Relaxed crystal structures

Gd3Ga5O12 (Ia-3d), relaxed in HSE06:
{"group": "Ia-3d", "cell": {"a": 12.378}, "sites": [["Gd", "24c", 0.125, 0, 0.25], ["Ga", "16a", 0, 0, 0], ["Ga", "24d", 0.375, 0, 0.25], ["O", "96h", 0.0285, 0.0538, 0.6495]]}
